Relaxed point defects in Cs3Zn3BiP2 (Cmcm)

Each is one defect in a periodic cell, named by the atoms that it adds and removes. Nearby atoms may have rearranged, and its site needn't be the most stable one. Unless it was free, the lattice is the bulk crystal's, which may come from another functional.

Cs in place of one P atom (Bi6Cs19P11Zn18, charge +1, atomic moments summing to 0.4 μB), loosely relaxed in r2SCAN:
54
Lattice="0 0 11.9814 -12.8467 0 0 -6.4234 -11.1309 0" pbc="T T T"
Cs -6.447 -11.111 0
Cs -14.963 -8.64 2.411
P -10.804 -1.383 2.607
P -4.327 -4.787 2.749
Bi -12.919 -5.034 2.779
P -10.439 -8.496 2.938
Bi -6.358 -8.518 2.866
Zn -4.043 -2.495 2.949
Zn -12.923 -2.328 2.892
Zn -11.979 -10.05 3.03
Zn -8.635 -9.997 2.963
Zn -10.502 -6.126 2.964
Zn -6.385 -5.761 2.97
P -8.528 -4.901 3.033
Zn -8.939 -2.653 2.962
Bi -6.518 -1.266 2.986
P -2.116 -1.185 3.077
Zn -17.43 -10.424 3.492
Zn -15.411 -5.907 3.894
Cs -10.74 -3.681 5.936
Cs -12.818 -7.394 5.996
Cs -8.62 -7.374 5.959
Cs -6.346 -3.747 5.974
Cs -6.548 -11.106 6.114
Cs -2.19 -3.591 6.082
Cs -8.594 -0.06 6.092
Cs -4.165 -0.035 6.092
Cs -4.449 -7.625 6.185
P -8.584 -2.466 8.831
Zn -10.457 -8.52 8.929
P -10.723 -6.187 8.851
Zn -12.864 -5.218 8.943
Zn -8.824 -4.801 8.885
Zn -6.424 -1.526 8.911
Zn -10.523 -1.12 8.937
Bi -12.833 -9.918 9.003
P -8.559 -9.882 8.986
Zn -6.428 -8.916 9.01
Zn -15.201 -8.547 9.005
P -14.987 -6.191 9.033
Bi -6.476 -6.159 8.988
Zn -4.05 -4.824 8.951
Bi -12.859 -2.496 9.038
P -4.294 -2.489 8.96
Zn -2.365 -1.116 8.993
P -17.141 -9.909 9.084
Cs -8.689 -0.265 11.75
Cs -12.606 -7.344 11.764
Cs -4.322 -7.232 11.806
Cs -8.63 -7.357 11.928
Cs -10.582 -3.807 11.854
Cs -6.474 -3.632 11.892
Cs -4.098 -0.066 11.879
Cs -2.229 -3.72 11.97

Cs in place of one P atom (Bi6Cs19P11Zn18, charge -1, atomic moments summing to 0.4 μB), loosely relaxed in r2SCAN:
54
Lattice="0 0 11.9814 -12.8467 0 0 -6.4234 -11.1309 0" pbc="T T T"
Cs -15.067 -11.089 0.027
Cs -8.824 -7.479 0.037
Cs -10.653 -3.833 0.023
Cs -6.422 -3.672 0.077
Cs -12.82 -0.012 0.053
Zn -12.15 -9.818 1.919
Zn -15.365 -5.714 2.5
P -10.813 -1.388 2.677
Bi -6.375 -8.621 2.831
Zn -8.748 -9.971 2.999
Zn -10.46 -6.37 3.013
Zn -6.526 -5.923 2.962
P -8.628 -4.942 2.989
Zn -8.855 -2.624 2.963
Zn -4.189 -2.446 3.03
Zn -12.946 -2.263 2.958
P -2.193 -1.206 2.954
P -4.486 -4.773 3.136
Bi -6.552 -1.14 3.132
Bi -12.86 -4.991 3.183
P -10.66 -8.663 3.349
Cs -14.55 -8.701 3.457
Zn -17.271 -10.438 3.823
Cs -10.706 -11.127 5.947
Cs -2.274 -3.71 5.927
Cs -10.593 -3.587 5.942
Cs -8.498 -7.391 5.995
Cs -4.327 -7.41 5.985
Cs -6.483 -3.752 6
Cs -0.218 -0.003 6.041
Cs -12.617 -7.35 6.21
Cs -8.527 -0.232 6.255
P -8.544 -9.889 8.936
P -14.979 -6.183 8.884
P -10.691 -6.179 8.932
Zn -12.841 -5.187 8.946
Zn -4.054 -4.839 8.945
P -4.284 -2.506 8.898
Zn -2.359 -1.123 8.888
P -17.126 -9.904 9.007
Zn -6.411 -8.935 9.002
Zn -15.188 -8.542 8.965
Zn -10.439 -8.526 8.967
Zn -8.787 -4.809 9.021
Bi -12.832 -2.482 8.969
Zn -6.407 -1.525 9.016
Bi -12.813 -9.904 9.061
Bi -6.445 -6.189 9.056
P -8.557 -2.473 9.129
Zn -10.476 -1.107 9.083
Cs -12.843 -7.132 11.833
Cs -3.978 -0.195 11.761
Cs -17.14 -7.468 11.85
Cs -2.201 -3.641 11.871

Cs in place of one Bi atom (Bi5Cs19P12Zn18, charge +2), loosely relaxed in r2SCAN:
54
Lattice="0 0 11.9814 -12.8467 0 0 -6.4234 -11.1309 0" pbc="T T T"
Cs -12.843 -0.018 0.011
Cs -15.108 -11.11 0.085
Cs -6.989 -8.049 2.947
P -4.068 -5.031 2.913
Zn -9.358 -10.537 3.007
Zn -17.002 -9.934 3.042
Zn -12.726 -9.671 2.986
P -14.878 -8.817 2.995
P -10.592 -8.688 2.966
Zn -15.039 -6.516 2.983
Zn -10.419 -6.322 3.004
Bi -12.76 -4.993 2.994
P -8.519 -4.896 3.046
Zn -6.275 -4.828 2.995
Zn -3.983 -2.694 2.984
Zn -8.802 -2.589 3.001
Zn -12.653 -2.264 3.011
Bi -6.326 -1.329 3.005
P -10.62 -1.197 2.973
P -2.023 -1.413 3.051
Cs -15.12 -11.115 5.922
Cs -12.87 -7.464 6.007
Cs -16.984 -7.399 6.025
Cs -2.176 -3.765 6.007
Cs -10.614 -3.681 6.004
Cs -0.005 -0.001 5.988
Cs -8.791 -7.414 6.227
Cs -6.457 -3.625 6.202
Cs -4.255 -0.107 6.153
P -17.152 -9.916 8.987
Bi -12.916 -9.936 8.989
P -8.586 -9.91 9.008
Zn -6.436 -8.971 9.007
Zn -10.562 -8.599 8.979
Zn -15.245 -8.545 8.984
P -14.98 -6.196 8.996
P -10.739 -6.221 8.963
Bi -6.417 -6.232 8.993
Zn -12.853 -5.223 8.981
Zn -8.811 -4.824 8.967
Zn -4.031 -4.827 8.988
Bi -12.824 -2.491 8.98
P -8.567 -2.476 8.991
P -4.272 -2.495 8.982
Zn -6.427 -1.513 8.985
Zn -10.456 -1.103 8.99
Zn -2.328 -1.143 8.992
Cs -8.811 -7.372 11.726
Cs -6.432 -3.61 11.764
Cs -4.257 -0.094 11.827
Cs -16.975 -7.426 11.934
Cs -12.862 -7.451 11.962
Cs -14.997 -3.735 11.953
Cs -10.599 -3.679 11.966

Cs in place of one Bi atom (Bi5Cs19P12Zn18, charge +4), relaxed in r2SCAN:
54
Lattice="0 0 11.9814 -12.8467 0 0 -6.4234 -11.1309 0" pbc="T T T"
Zn -16.244 -10.401 2.99
Zn -9.508 -10.446 3.005
Zn -12.859 -9.655 2.988
P -14.946 -8.595 2.99
P -10.754 -8.618 2.988
Cs -6.537 -8.48 2.998
Zn -15.169 -6.281 2.994
Zn -10.503 -6.295 2.995
Zn -6.412 -5.03 2.986
Bi -12.83 -4.941 2.993
P -8.619 -4.914 2.999
P -4.21 -4.923 2.987
Zn -8.784 -2.574 2.993
Zn -4.098 -2.576 2.999
Zn -12.856 -2.253 2.989
P -10.742 -1.296 2.99
P -2.125 -1.303 3.018
Bi -6.432 -1.229 2.997
Cs -12.852 -7.419 6.056
Cs -10.629 -3.707 6.064
Cs -2.216 -3.713 6.059
Cs -16.936 -7.39 6.191
Cs -8.767 -7.384 6.208
Cs -6.43 -3.627 6.206
Cs -12.849 -0.052 6.168
Cs -8.596 -0.073 6.184
Cs -4.262 -0.077 6.203
P -17.127 -9.915 8.978
Bi -12.838 -9.902 8.986
P -8.546 -9.905 8.995
Zn -6.41 -8.931 8.991
Zn -15.183 -8.558 8.987
Zn -10.483 -8.561 8.989
P -14.98 -6.194 8.996
P -10.708 -6.212 8.979
Bi -6.416 -6.21 8.99
Zn -12.841 -5.261 8.987
Zn -8.796 -4.818 8.983
Zn -4.034 -4.815 8.987
Bi -12.837 -2.52 8.987
P -8.557 -2.477 8.988
P -4.274 -2.489 8.977
Zn -6.413 -1.504 8.98
Zn -10.479 -1.131 8.982
Zn -2.337 -1.139 8.986
Cs -16.938 -7.392 11.782
Cs -8.767 -7.372 11.768
Cs -6.425 -3.613 11.759
Cs -12.842 -0.051 11.804
Cs -8.591 -0.065 11.785
Cs -4.256 -0.073 11.773
Cs -12.85 -7.418 11.91
Cs -10.627 -3.707 11.906
Cs -2.219 -3.708 11.916

Cs in place of one Bi atom (Bi5Cs19P12Zn18, charge -2), loosely relaxed in r2SCAN:
54
Lattice="0 0 11.9814 -12.8467 0 0 -6.4234 -11.1309 0" pbc="T T T"
Cs -12.947 -7.352 0.016
Cs -10.696 -3.592 0.008
Cs -6.379 -3.812 0.115
Cs -8.618 -0.022 0.066
Cs -4.165 -0.019 0.105
Cs -6.933 -8.188 2.369
Zn -16.879 -10.042 2.605
P -10.594 -8.698 2.745
P -8.505 -5.018 2.723
P -4.192 -5.042 2.745
Zn -3.962 -2.692 2.836
P -2.055 -1.3 2.751
Zn -10.438 -6.346 2.902
Zn -12.718 -9.621 2.966
Zn -15.135 -6.397 2.968
Zn -8.756 -2.714 2.964
Zn -12.762 -2.246 2.967
P -14.888 -8.735 3.084
Bi -12.785 -4.977 3.059
P -10.615 -1.29 3.055
Bi -6.342 -1.298 3.056
Zn -8.939 -10.256 3.659
Zn -6.328 -5.505 3.787
Cs -15.066 -11.105 5.846
Cs -19.14 -11.097 5.883
Cs -12.821 -7.478 5.944
Cs -17.058 -7.449 5.919
Cs -8.7 -7.352 5.947
Cs -10.538 -3.74 5.925
Cs -2.305 -3.704 5.856
Cs -4.332 -0.093 6.15
Cs -6.44 -3.451 6.284
Bi -12.849 -2.48 8.834
P -17.154 -9.899 8.939
Zn -15.241 -8.531 8.917
Zn -10.528 -8.55 8.911
P -15.002 -6.178 8.868
P -10.749 -6.187 8.894
Zn -12.87 -5.215 8.885
P -8.587 -9.885 9.002
Zn -6.449 -8.933 8.979
Bi -6.435 -6.203 9.026
Zn -8.812 -4.81 8.983
Zn -4.056 -4.815 8.996
Zn -10.467 -1.09 8.956
Zn -2.363 -1.107 9.023
Bi -12.889 -9.903 9.063
P -8.576 -2.46 9.094
P -4.278 -2.479 9.113
Zn -6.424 -1.505 9.148
Cs -8.969 -7.331 11.697
Cs -16.968 -7.417 11.92
Cs -14.927 -3.78 11.918
Cs -0.035 -0.032 11.93

Cs in place of one Bi atom (Bi5Cs19P12Zn18, charge +3, atomic moments summing to 0.3 μB), relaxed in r2SCAN:
54
Lattice="0 0 11.9814 -12.8467 0 0 -6.4234 -11.1309 0" pbc="T T T"
P -4.113 -4.968 2.947
Zn -9.495 -10.54 3.003
Zn -16.691 -10.131 3.02
Zn -12.795 -9.673 2.983
P -14.898 -8.702 2.995
P -10.68 -8.659 2.974
Cs -6.996 -8.232 2.998
Zn -15.088 -6.405 2.989
Zn -10.453 -6.307 2.99
Bi -12.785 -4.967 2.994
Zn -6.319 -4.97 2.981
P -8.543 -4.918 3.006
Zn -8.744 -2.585 2.994
Zn -4.012 -2.631 2.986
Zn -12.715 -2.263 3.005
P -2.044 -1.365 3.036
P -10.642 -1.263 2.994
Bi -6.349 -1.272 2.995
Cs -12.865 -7.44 6.046
Cs -10.609 -3.692 6.042
Cs -2.191 -3.744 6.044
Cs -8.627 -0.033 6.046
Cs -16.961 -7.412 6.11
Cs -12.834 -0.021 6.087
Cs -6.425 -3.624 6.21
Cs -4.256 -0.092 6.212
Cs -8.821 -7.389 6.288
P -17.146 -9.915 8.984
Bi -12.887 -9.915 8.992
P -8.569 -9.904 9.003
Zn -6.427 -8.947 8.994
Zn -10.533 -8.575 9.001
Zn -15.231 -8.547 8.992
P -14.981 -6.196 9
P -10.727 -6.206 8.986
Bi -6.409 -6.218 8.975
Zn -12.851 -5.23 8.99
Zn -8.798 -4.816 8.975
Zn -4.032 -4.826 8.984
Bi -12.82 -2.497 8.976
P -8.555 -2.471 8.984
P -4.27 -2.493 8.976
Zn -6.414 -1.503 8.98
Zn -10.46 -1.113 8.982
Zn -2.326 -1.139 8.985
Cs -8.8 -7.354 11.689
Cs -6.417 -3.613 11.747
Cs -4.251 -0.088 11.765
Cs -16.972 -7.417 11.859
Cs -12.861 -7.434 11.927
Cs -10.606 -3.685 11.922
Cs -2.18 -3.73 11.924
Cs -12.835 -0.034 11.888
Cs -8.633 -0.026 11.938

Cs in place of one Bi atom (Bi5Cs19P12Zn18, charge -1, atomic moments summing to 0.3 μB), relaxed in r2SCAN:
54
Lattice="0 0 11.9814 -12.8467 0 0 -6.4234 -11.1309 0" pbc="T T T"
Cs -12.922 -7.39 0.008
Cs -15.071 -11.129 0.08
Cs -6.367 -3.788 0.1
Cs -7.005 -8.227 2.482
Zn -16.924 -10.004 2.692
P -8.446 -5.012 2.744
P -4.163 -5.024 2.747
P -10.636 -8.648 2.783
P -2.04 -1.349 2.849
Zn -10.399 -6.262 2.918
Zn -3.993 -2.688 2.887
Zn -12.746 -9.623 2.975
Zn -15.117 -6.389 2.955
Bi -12.78 -4.962 3.028
Zn -8.744 -2.723 2.963
Zn -12.687 -2.24 2.983
Bi -6.348 -1.266 3.033
P -14.884 -8.722 3.066
P -10.571 -1.277 3.068
Zn -9.206 -10.374 3.324
Zn -6.263 -5.561 3.818
Cs -6.386 -11.041 5.848
Cs -15.074 -11.104 5.87
Cs -12.825 -7.46 5.949
Cs -2.294 -3.771 5.9
Cs -10.53 -3.728 5.942
Cs -17.004 -7.484 5.953
Cs -8.7 -7.37 5.974
Cs -6.447 -3.455 6.248
Cs -4.267 -0.084 6.173
Bi -12.829 -2.466 8.816
Zn -10.524 -8.547 8.903
P -14.996 -6.178 8.94
P -10.738 -6.184 8.895
Zn -12.863 -5.216 8.912
Zn -10.458 -1.083 8.949
P -17.157 -9.897 8.963
Bi -12.883 -9.903 9.024
P -8.583 -9.893 8.996
Zn -6.448 -8.934 8.984
Zn -15.244 -8.529 8.957
Bi -6.428 -6.201 9.006
Zn -8.795 -4.806 8.985
Zn -4.058 -4.817 9.002
Zn -2.337 -1.125 8.991
P -8.568 -2.458 9.071
P -4.274 -2.48 9.078
Zn -6.424 -1.504 9.102
Cs -8.949 -7.311 11.661
Cs -14.911 -3.756 11.93
Cs -0.035 -0.042 11.948
Cs -17.009 -7.422 11.957
Cs -10.677 -3.599 11.961
Cs -4.209 -0.046 11.974

Zn in place of one P atom (Bi6Cs18P11Zn19, charge -1), relaxed in r2SCAN:
54
Lattice="0 0 11.9814 -12.8467 0 0 -6.4234 -11.1309 0" pbc="T T T"
Cs -10.657 -11.126 0.013
Cs -16.946 -7.432 0.042
Cs -8.678 -7.415 0.007
Cs -10.607 -3.717 0.029
Cs -6.438 -3.675 0.03
Cs -2.218 -3.699 0.045
Cs -12.851 -0.052 0.048
Cs -8.696 -0.022 0.066
Zn -12.795 -9.595 2.54
Bi -6.392 -8.648 2.886
P -4.304 -4.887 2.874
Zn -8.788 -9.965 2.965
Zn -10.468 -6.288 3.001
Zn -6.412 -5.901 2.96
Bi -12.83 -4.889 3.009
P -8.547 -4.934 2.981
Zn -8.826 -2.612 3.023
Zn -4.115 -2.551 2.972
Zn -12.924 -2.219 2.981
P -10.793 -1.349 3.042
P -2.188 -1.185 2.977
Zn -15.077 -8.626 3.053
P -10.709 -8.624 3.103
Bi -6.482 -1.175 3.122
Zn -16.874 -10.195 3.179
Zn -15.186 -6.221 3.172
Cs -19.262 -11.123 5.944
Cs -10.635 -11.089 5.94
Cs -12.858 -7.459 5.919
Cs -17.118 -7.444 5.958
Cs -8.592 -7.423 5.967
Cs -6.418 -3.756 5.986
Cs -10.601 -3.729 5.983
Cs -2.254 -3.707 5.951
Cs -8.657 -0.087 6.08
P -14.968 -6.182 8.95
P -10.685 -6.203 8.913
Zn -12.822 -5.228 8.943
P -17.123 -9.922 8.997
Bi -12.844 -9.907 9.006
P -8.549 -9.899 8.996
Zn -6.404 -8.959 9.017
Zn -15.209 -8.536 8.962
Zn -10.463 -8.541 8.96
Bi -6.399 -6.219 9.038
Zn -8.758 -4.842 9.003
Zn -4.032 -4.829 8.993
Bi -12.843 -2.493 8.977
P -8.54 -2.487 9.017
P -4.28 -2.494 8.984
Zn -6.407 -1.514 9.007
Zn -10.461 -1.131 9.011
Zn -2.369 -1.115 8.968
Cs -12.8 -7.237 11.905

Zn in place of one P atom (Bi6Cs18P11Zn19, charge -3), relaxed in r2SCAN:
54
Lattice="0 0 11.9814 -12.8467 0 0 -6.4234 -11.1309 0" pbc="T T T"
Cs -10.617 -11.063 0.044
Cs -8.608 -7.379 0.008
Cs -2.241 -3.74 0.036
Cs -0.055 -0.04 0.049
Cs -17.026 -7.454 0.087
Cs -12.866 -7.547 0.147
Bi -6.481 -1.153 2.79
P -10.663 -8.613 2.941
Bi -6.42 -8.641 2.935
Bi -12.843 -4.905 2.937
Zn -8.815 -2.582 2.948
Zn -4.139 -2.527 2.907
P -10.791 -1.317 2.88
Zn -16.871 -10.142 3.015
Zn -8.765 -9.97 2.98
Zn -15.213 -6.255 3.026
Zn -10.462 -6.281 3.021
Zn -6.418 -5.882 3.006
P -8.554 -4.912 3.035
P -4.315 -4.858 3.02
Zn -12.908 -2.228 2.977
P -2.187 -1.191 3.059
Zn -15.034 -8.644 3.228
Zn -12.77 -9.581 3.433
Cs -10.698 -11.084 5.949
Cs -17.072 -7.409 5.904
Cs -10.591 -3.721 5.947
Cs -6.427 -3.655 5.933
Cs -2.214 -3.696 5.895
Cs -12.798 -0.019 5.899
Cs -8.619 -7.46 5.977
Cs -12.83 -7.222 6.04
Cs -8.636 -0.057 5.952
Bi -6.384 -6.224 8.949
P -4.272 -2.493 8.948
Zn -10.462 -1.142 8.95
P -17.134 -9.929 8.966
Bi -12.853 -9.905 9.001
P -8.554 -9.902 8.969
Zn -6.41 -8.963 8.98
Zn -15.228 -8.539 8.976
Zn -10.476 -8.539 9.017
P -14.97 -6.191 9.021
P -10.671 -6.207 8.998
Zn -12.817 -5.258 9.012
Zn -8.742 -4.848 8.985
Zn -4.022 -4.832 8.956
Bi -12.84 -2.511 8.961
P -8.533 -2.493 8.995
Zn -6.41 -1.51 8.958
Zn -2.363 -1.118 8.952
Cs -8.771 -0.072 11.935
Cs -10.618 -3.764 11.971
Cs -6.401 -3.757 11.955

Zn in place of one Bi atom (Bi5Cs18P12Zn19, charge +3), loosely relaxed in r2SCAN:
54
Lattice="0 0 11.9814 -12.8467 0 0 -6.4234 -11.1309 0" pbc="T T T"
Cs -6.429 -11.052 0.012
Zn -16.298 -10.365 2.999
Zn -9.172 -10.319 3.006
Zn -12.82 -9.683 3.01
P -10.679 -8.653 3.007
P -14.895 -8.617 3.002
Zn -7.723 -7.937 3.016
Zn -15.147 -6.299 2.993
Zn -10.46 -6.323 2.998
Zn -6.355 -5.418 2.979
Bi -12.79 -4.963 2.997
P -8.551 -4.972 2.98
P -4.18 -4.941 2.964
Zn -8.725 -2.599 2.988
Zn -4.038 -2.608 2.99
Zn -12.817 -2.259 2.996
P -10.686 -1.326 2.997
Bi -6.378 -1.255 2.999
P -2.089 -1.32 3.013
Cs -6.436 -11.039 5.963
Cs -17.091 -7.451 5.99
Cs -2.202 -3.725 6.045
Cs -12.879 -7.41 6.056
Cs -10.613 -3.703 6.054
Cs -6.408 -3.657 6.142
Cs -4.23 -0.058 6.137
Cs -8.746 -7.388 6.236
Cs -8.598 -0.069 6.158
P -17.141 -9.903 8.977
Bi -12.862 -9.899 8.992
P -8.564 -9.884 8.995
Zn -6.42 -8.936 8.99
Zn -10.517 -8.551 9.001
Zn -15.232 -8.519 8.988
P -14.984 -6.178 8.999
P -10.715 -6.19 8.999
Bi -6.401 -6.196 8.996
Zn -12.845 -5.215 8.992
Zn -8.783 -4.805 9.004
Zn -4.034 -4.816 8.991
Bi -12.837 -2.469 8.967
P -8.551 -2.462 8.991
P -4.265 -2.481 8.979
Zn -6.399 -1.507 8.984
Zn -10.481 -1.11 8.976
Zn -2.339 -1.107 8.978
Cs -8.731 -7.378 11.754
Cs -6.398 -3.64 11.826
Cs -8.592 -0.054 11.815
Cs -4.226 -0.049 11.834
Cs -12.867 -7.417 11.916
Cs -10.624 -3.687 11.913
Cs -2.191 -3.713 11.918
Cs -17.081 -7.455 11.98

Zn in place of one Bi atom (Bi5Cs18P12Zn19, charge -1), relaxed in r2SCAN:
54
Lattice="0 0 11.9814 -12.8467 0 0 -6.4234 -11.1309 0" pbc="T T T"
Cs -12.844 -7.423 0.02
Cs -10.595 -3.719 0.017
Cs -2.229 -3.706 0.016
Cs -15.087 -11.102 0.094
Cs -10.599 -11.107 0.052
Cs -6.399 -11.045 0.081
Cs -17.093 -7.47 0.054
Cs -8.69 -7.408 0.089
Cs -6.435 -3.736 0.05
Zn -6.398 -6.126 2.828
Zn -8.616 -9.942 2.891
P -15.034 -8.635 2.928
P -4.318 -4.945 2.924
P -10.738 -1.206 2.908
P -2.158 -1.206 2.947
Zn -12.869 -9.58 3.026
Zn -6.489 -8.626 2.968
Zn -15.24 -6.295 2.965
Bi -12.855 -4.926 2.999
Zn -8.832 -2.618 3.019
Zn -4.031 -2.616 2.968
Zn -12.87 -2.188 2.964
Bi -6.438 -1.212 3.003
P -10.701 -8.663 3.111
Zn -10.493 -6.305 3.055
P -8.545 -4.964 3.121
Zn -17.076 -9.926 3.276
Cs -10.596 -11.128 5.903
Cs -8.501 -7.504 5.886
Cs -17.051 -7.365 5.929
Cs -6.402 -3.755 5.898
Cs -0.051 -0.023 5.931
Cs -15.098 -11.109 5.965
Cs -12.85 -7.413 5.978
Cs -10.629 -3.702 5.982
Cs -2.232 -3.703 5.966
P -10.7 -6.203 8.944
Zn -8.782 -4.829 8.947
P -17.131 -9.911 8.989
Bi -12.838 -9.923 8.99
P -8.553 -9.893 8.978
Zn -6.413 -8.945 8.979
Zn -15.206 -8.544 9.004
Zn -10.462 -8.536 8.959
P -14.975 -6.191 9.016
Bi -6.423 -6.205 8.991
Zn -12.834 -5.223 8.997
Zn -4.041 -4.832 8.998
Bi -12.847 -2.479 9.021
P -8.553 -2.477 8.981
P -4.285 -2.498 8.977
Zn -6.413 -1.53 8.97
Zn -10.458 -1.112 9.013
Zn -2.377 -1.11 8.99

Zn in place of one Bi atom (Bi5Cs18P12Zn19, charge -3), relaxed in r2SCAN:
54
Lattice="0 0 11.9814 -12.8467 0 0 -6.4234 -11.1309 0" pbc="T T T"
Cs -12.878 -7.418 0.014
Cs -2.22 -3.729 0.015
Cs -15.128 -11.092 0.097
Cs -10.603 -11.115 0.116
Cs -6.453 -11.06 0.104
Cs -17.127 -7.457 0.132
Cs -8.618 -7.444 0.135
Cs -6.426 -3.777 0.137
P -10.723 -1.226 2.913
Zn -17.129 -9.892 3.022
Zn -8.567 -9.858 3
Zn -12.861 -9.545 3.012
Zn -6.416 -8.655 3.038
P -15.003 -8.635 3.04
P -10.718 -8.647 2.959
Zn -15.24 -6.297 3.018
Zn -10.52 -6.283 2.995
Zn -6.443 -6.199 3.027
P -4.33 -4.961 3.003
Bi -12.875 -4.907 2.994
P -8.569 -4.937 3.033
Zn -8.858 -2.626 2.97
Zn -3.999 -2.634 2.992
Zn -12.871 -2.169 2.963
Bi -6.439 -1.207 3.003
P -2.155 -1.183 2.983
Cs -15.144 -11.069 5.873
Cs -10.583 -11.081 5.865
Cs -6.448 -11.068 5.862
Cs -17.114 -7.42 5.89
Cs -8.62 -7.402 5.864
Cs -6.412 -3.756 5.871
Cs -12.835 -7.409 5.989
Cs -10.642 -3.671 5.958
Cs -2.211 -3.717 5.974
Zn -8.79 -4.825 8.948
P -17.14 -9.897 8.986
Bi -12.848 -9.926 8.987
P -8.568 -9.879 8.984
Zn -6.426 -8.942 8.978
Zn -15.224 -8.527 9.008
Zn -10.474 -8.521 9.011
P -14.977 -6.182 8.966
P -10.712 -6.19 8.971
Bi -6.43 -6.2 9.002
Zn -12.84 -5.202 9.014
Zn -4.049 -4.836 8.989
Bi -12.843 -2.451 8.998
P -8.556 -2.471 8.991
P -4.281 -2.494 8.989
Zn -6.416 -1.531 8.994
Zn -10.456 -1.093 8.968
Zn -2.378 -1.094 8.991
Cs -10.622 -3.747 11.978

Zn in place of one Bi atom (Bi5Cs18P12Zn19, charge +2, atomic moments summing to 0.4 μB), relaxed in r2SCAN:
54
Lattice="0 0 11.9814 -12.8467 0 0 -6.4234 -11.1309 0" pbc="T T T"
Cs -6.427 -11.073 0.007
Zn -16.364 -10.323 2.999
Zn -8.929 -10.093 3.003
Zn -12.838 -9.645 3.006
P -14.943 -8.575 2.997
P -10.713 -8.627 3.006
Zn -7.069 -8.278 3.013
Zn -10.5 -6.294 2.997
Zn -15.223 -6.231 2.997
Zn -6.425 -5.769 2.991
P -8.583 -4.951 2.982
Bi -12.844 -4.924 2.993
P -4.299 -4.928 2.986
Zn -8.763 -2.596 2.989
Zn -4.097 -2.579 2.994
Zn -12.914 -2.215 2.993
P -10.743 -1.301 2.998
Bi -6.437 -1.216 2.998
P -2.167 -1.227 3.001
Cs -6.429 -11.063 5.972
Cs -17.068 -7.447 6
Cs -12.869 -7.404 6.027
Cs -10.627 -3.708 6.028
Cs -2.24 -3.7 6.023
Cs -8.71 -7.394 6.118
Cs -6.422 -3.689 6.054
Cs -8.593 -0.069 6.148
Cs -4.222 -0.026 6.05
P -17.131 -9.911 8.977
Bi -12.843 -9.897 8.986
P -8.55 -9.885 8.991
Zn -6.41 -8.936 8.99
Zn -15.216 -8.524 8.986
Zn -10.478 -8.54 8.994
P -14.982 -6.177 8.999
P -10.706 -6.194 8.995
Bi -6.415 -6.202 8.995
Zn -12.84 -5.218 8.99
Zn -8.781 -4.814 9.003
Zn -4.044 -4.822 8.992
Bi -12.855 -2.47 8.971
P -8.55 -2.47 8.993
P -4.279 -2.487 8.979
Zn -6.402 -1.514 8.986
Zn -10.482 -1.123 8.98
Zn -2.369 -1.101 8.976
Cs -8.59 -0.057 11.825
Cs -12.862 -7.409 11.947
Cs -8.707 -7.395 11.865
Cs -10.635 -3.7 11.94
Cs -6.416 -3.676 11.918
Cs -2.236 -3.691 11.943
Cs -4.218 -0.019 11.921
Cs -17.059 -7.452 11.975

Zn in place of one Bi atom (Bi5Cs18P12Zn19, charge -2, atomic moments summing to 0.2 μB), relaxed in r2SCAN:
54
Lattice="0 0 11.9814 -12.8467 0 0 -6.4234 -11.1309 0" pbc="T T T"
Cs -12.868 -7.42 0.027
Cs -10.619 -3.722 0.014
Cs -2.234 -3.7 0.024
Cs -15.116 -11.089 0.096
Cs -10.585 -11.099 0.105
Cs -6.442 -11.053 0.121
Cs -17.104 -7.451 0.13
Cs -8.624 -7.426 0.128
Cs -6.428 -3.784 0.123
P -10.718 -1.224 2.899
Zn -17.12 -9.899 3.032
Zn -8.585 -9.866 2.982
Zn -12.858 -9.558 2.999
Zn -6.422 -8.651 3.027
P -15.003 -8.643 3.036
P -10.716 -8.648 2.965
Zn -15.244 -6.3 3.026
Zn -10.522 -6.286 3.008
Zn -6.45 -6.176 2.961
P -4.331 -4.96 2.991
Bi -12.877 -4.908 2.996
Zn -8.849 -2.627 2.988
Zn -4.007 -2.629 3.001
Zn -12.869 -2.171 2.96
Bi -6.434 -1.212 3.001
P -2.154 -1.184 2.994
P -8.569 -4.945 3.068
Cs -15.135 -11.073 5.888
Cs -10.575 -11.081 5.875
Cs -6.446 -11.084 5.862
Cs -17.125 -7.423 5.88
Cs -8.622 -7.427 5.87
Cs -6.417 -3.762 5.882
Cs -12.851 -7.41 5.971
Cs -10.628 -3.673 5.957
Cs -2.239 -3.708 5.966
P -17.14 -9.902 8.982
Bi -12.85 -9.92 8.983
P -8.565 -9.881 8.99
Zn -6.424 -8.944 8.987
Zn -15.225 -8.528 8.993
Zn -10.47 -8.522 8.988
P -14.981 -6.18 8.995
P -10.714 -6.19 8.974
Bi -6.43 -6.202 8.997
Zn -12.842 -5.206 8.988
Zn -8.79 -4.825 8.974
Zn -4.052 -4.832 8.991
Bi -12.848 -2.458 8.993
P -8.557 -2.472 8.99
P -4.285 -2.492 8.988
Zn -6.416 -1.531 8.993
Zn -10.457 -1.098 8.984
Zn -2.38 -1.097 8.99
